Relaxed structures: Pm-3m LaPb3(110) on F-43m BAs(110)

1 cell of LaPb3(110) on 2 of BAs(110), with [001] along [001]; the film is strained by −2.9% and −2.9% in the plane and +3.8% along its normal. The learned potential PET-MAD placed the film on the substrate, for up to three pairs of terminations. DFT then relaxed up to 6 Å on each side of the interface, with the rest of the substrate held and the rest of the film rigid, and the same atoms of each slab alone.

The interface (28 As, 28 B, 4 La and 12 Pb atoms), relaxed in r2SCAN+rVV10:
72
Lattice="0 4.7805 0 -6.7606 0 0 0 0 50.4" pbc="T T F"
As -3.384 1.116 6.928
As -0.004 1.116 6.928
B -5.073 2.119 7.455
B -1.693 2.119 7.455
As -5.071 3.611 8.769
As -1.69 3.611 8.769
B -3.381 4.776 8.754
B -0.001 4.776 8.754
As -6.758 1.188 10.455
As -3.378 1.188 10.455
B -5.068 2.383 10.472
B -1.688 2.383 10.472
B -3.38 0 12.147
B 0 0 12.147
As -5.07 3.585 12.147
As -1.69 3.585 12.147
As -3.38 1.195 13.838
As 0 1.195 13.838
B -5.07 2.39 13.838
B -1.69 2.39 13.838
B -3.38 0 15.528
B 0 0 15.528
As -5.07 3.585 15.528
As -1.69 3.585 15.528
As -3.38 1.195 17.218
As 0 1.195 17.218
B -5.07 2.39 17.218
B -1.69 2.39 17.218
B -3.38 0 18.908
B 0 0 18.908
As -5.07 3.585 18.908
As -1.69 3.585 18.908
As -3.38 1.195 20.598
As 0 1.195 20.598
B -5.07 2.39 20.598
B -1.69 2.39 20.598
B -3.38 0 22.288
B 0 0 22.288
As -5.07 3.585 22.288
As -1.69 3.585 22.288
As -3.38 1.195 23.979
As 0 1.195 23.979
B -5.07 2.39 23.979
B -1.69 2.39 23.979
As -5.071 3.583 25.679
As -1.691 3.591 25.653
B -6.753 4.777 25.664
B -3.389 4.777 25.664
B -1.691 2.361 27.288
As -3.38 1.191 27.368
As -0.002 1.191 27.369
B -5.071 2.405 27.378
As -1.69 3.51 28.984
B -3.326 4.751 29.029
B -0.054 4.751 29.029
As -5.07 3.555 29.186
Pb -1.691 1.28 30.762
La -5.072 1.056 31.19
Pb -3.376 3.465 32.937
Pb -0.008 3.465 32.939
Pb -5.073 1.102 34.66
La -1.693 1.065 34.659
Pb -3.381 3.463 36.43
Pb -0.001 3.463 36.43
La -5.071 1.072 38.236
Pb -1.691 1.072 38.236
Pb -6.727 3.464 40.03
Pb -3.395 3.466 40.024
La -1.69 1.075 41.644
Pb -5.061 1.072 42.047
Pb -6.686 3.468 43.573
Pb -3.431 3.466 43.581

The strained slab of Pm-3m LaPb3(110) alone (4 La and 12 Pb atoms), relaxed in r2SCAN+rVV10:
16
Lattice="0 4.7805 0 -6.7606 0 0 0 0 25.92" pbc="T T F"
Pb -1.692 1.125 6.65
La -5.072 1.126 7.114
Pb -3.27 3.517 8.469
Pb -0.112 3.517 8.471
Pb -5.072 1.126 10.409
La -1.69 1.126 10.356
Pb -6.76 3.516 12.13
Pb -3.379 3.516 12.13
La -5.069 1.126 13.936
Pb -1.689 1.126 13.936
Pb -6.724 3.518 15.731
Pb -3.393 3.519 15.724
La -1.687 1.129 17.345
Pb -5.059 1.126 17.747
Pb -6.684 3.521 19.274
Pb -3.429 3.52 19.281

The interface (28 As, 28 B, 4 La and 12 Pb atoms), relaxed in r2SCAN+rVV10:
72
Lattice="0 4.7805 0 -6.7606 0 0 0 0 50.4" pbc="T T F"
As -3.384 1.116 6.866
As -0.004 1.116 6.866
B -5.073 2.119 7.393
B -1.693 2.119 7.393
As -5.071 3.611 8.708
As -1.69 3.611 8.708
B -3.381 4.776 8.692
B -0.001 4.776 8.692
As -6.758 1.188 10.394
As -3.378 1.188 10.394
B -5.068 2.383 10.41
B -1.688 2.383 10.41
B -3.38 0 12.086
B 0 0 12.086
As -5.07 3.585 12.086
As -1.69 3.585 12.086
As -3.38 1.195 13.776
As 0 1.195 13.776
B -5.07 2.39 13.776
B -1.69 2.39 13.776
B -3.38 0 15.466
B 0 0 15.466
As -5.07 3.585 15.466
As -1.69 3.585 15.466
As -3.38 1.195 17.156
As 0 1.195 17.156
B -5.07 2.39 17.156
B -1.69 2.39 17.156
B -3.38 0 18.846
B 0 0 18.846
As -5.07 3.585 18.846
As -1.69 3.585 18.846
As -3.38 1.195 20.537
As 0 1.195 20.537
B -5.07 2.39 20.537
B -1.69 2.39 20.537
B -3.38 0 22.227
B 0 0 22.227
As -5.07 3.585 22.227
As -1.69 3.585 22.227
As -3.38 1.195 23.917
As 0 1.195 23.917
B -5.07 2.39 23.917
B -1.69 2.39 23.917
As -5.069 3.581 25.619
As -1.688 3.587 25.602
B -6.755 4.776 25.602
B -3.382 4.775 25.6
As -6.758 1.194 27.288
As -3.378 1.196 27.282
B -5.067 2.385 27.325
B -1.687 2.378 27.279
B -3.359 4.737 28.917
B -0.014 4.733 28.928
As -1.691 3.559 28.975
As -5.065 3.585 29.063
Pb -6.744 1.364 30.882
Pb -3.299 1.395 30.851
Pb -1.648 3.843 32.549
La -5.027 3.57 32.69
Pb -6.741 1.309 34.512
Pb -3.357 1.305 34.506
Pb -5.054 3.712 36.252
La -1.674 3.712 36.252
Pb -6.744 1.321 38.058
Pb -3.364 1.321 38.058
Pb -1.674 3.712 39.706
La -5.059 3.712 39.827
Pb -6.618 1.32 41.742
Pb -3.498 1.321 41.738
La -1.681 3.714 43.002
Pb -5.059 3.711 43.554

The strained slab of Pm-3m LaPb3(110) alone (4 La and 12 Pb atoms), relaxed in r2SCAN+rVV10:
16
Lattice="0 4.7805 0 -6.7606 0 0 0 0 25.92" pbc="T T F"
Pb -3.26 1.266 6.709
Pb -0.016 1.267 6.71
Pb -1.637 3.655 8.159
La -5.017 3.656 8.572
Pb -6.731 1.266 10.19
Pb -3.31 1.266 10.187
Pb -5.026 3.655 11.983
La -1.646 3.655 11.983
Pb -6.716 1.265 13.789
Pb -3.336 1.265 13.789
Pb -1.647 3.655 15.437
La -5.032 3.655 15.558
Pb -6.59 1.264 17.473
Pb -3.471 1.265 17.469
La -1.653 3.658 18.733
Pb -5.031 3.655 19.285

The interface (28 As, 28 B, 4 La and 12 Pb atoms), relaxed in r2SCAN+rVV10:
72
Lattice="0 4.7805 0 -6.7606 0 0 0 0 51.2" pbc="T T F"
As -3.384 1.116 6.831
As -0.004 1.116 6.831
B -5.073 2.119 7.358
B -1.693 2.119 7.358
As -5.071 3.611 8.673
As -1.69 3.611 8.673
B -3.381 4.776 8.657
B -0.001 4.776 8.657
As -6.758 1.188 10.359
As -3.378 1.188 10.359
B -5.068 2.383 10.375
B -1.688 2.383 10.375
B -3.38 0 12.051
B 0 0 12.051
As -5.07 3.585 12.051
As -1.69 3.585 12.051
As -3.38 1.195 13.741
As 0 1.195 13.741
B -5.07 2.39 13.741
B -1.69 2.39 13.741
B -3.38 0 15.431
B 0 0 15.431
As -5.07 3.585 15.431
As -1.69 3.585 15.431
As -3.38 1.195 17.121
As 0 1.195 17.121
B -5.07 2.39 17.121
B -1.69 2.39 17.121
B -3.38 0 18.811
B 0 0 18.811
As -5.07 3.585 18.811
As -1.69 3.585 18.811
As -3.38 1.195 20.502
As 0 1.195 20.502
B -5.07 2.39 20.502
B -1.69 2.39 20.502
B -3.38 0 22.192
B 0 0 22.192
As -5.07 3.585 22.192
As -1.69 3.585 22.192
As -3.38 1.195 23.882
As 0 1.195 23.882
B -5.07 2.39 23.882
B -1.69 2.39 23.882
As -5.078 3.577 25.592
As -1.692 3.597 25.55
B -6.751 4.779 25.577
B -3.399 4.776 25.56
As -3.396 1.198 27.246
B -1.692 2.341 27.164
As -6.758 1.2 27.287
B -5.079 2.419 27.323
As -1.689 3.511 28.83
B -3.335 4.745 28.878
B -0.053 4.741 28.913
As -5.061 3.619 29.112
Pb -2.092 1.227 30.55
La -6.689 3.49 31.693
Pb -3.36 3.477 32.437
Pb -5.122 1.124 33.812
Pb -1.667 1.112 34.02
Pb -0.015 3.473 35.746
La -3.45 3.498 35.916
Pb -5.136 1.103 37.622
Pb -1.756 1.103 37.622
Pb -3.429 3.492 39.352
La -0.041 3.495 39.392
Pb -1.773 1.104 41.133
Pb -5.293 1.106 41.254
La -3.419 3.498 42.755
Pb -0.081 3.492 43.364
Pb -5.075 1.107 44.438

The strained slab of Pm-3m LaPb3(110) alone (4 La and 12 Pb atoms), relaxed in r2SCAN+rVV10:
16
Lattice="0 4.7805 0 -6.7606 0 0 0 0 26.88" pbc="T T F"
Pb -1.846 1.125 6.649
Pb -3.57 3.515 7.561
La -0.049 3.517 8.317
Pb -1.879 1.128 9.829
Pb -5.13 1.128 9.946
La -3.386 3.519 11.679
Pb -0.026 3.518 11.712
Pb -5.114 1.129 13.44
Pb -1.734 1.129 13.44
Pb -3.408 3.517 15.17
La -0.02 3.52 15.21
Pb -1.752 1.13 16.951
Pb -5.272 1.131 17.072
La -3.398 3.524 18.573
Pb -0.06 3.518 19.182
Pb -5.054 1.132 20.256
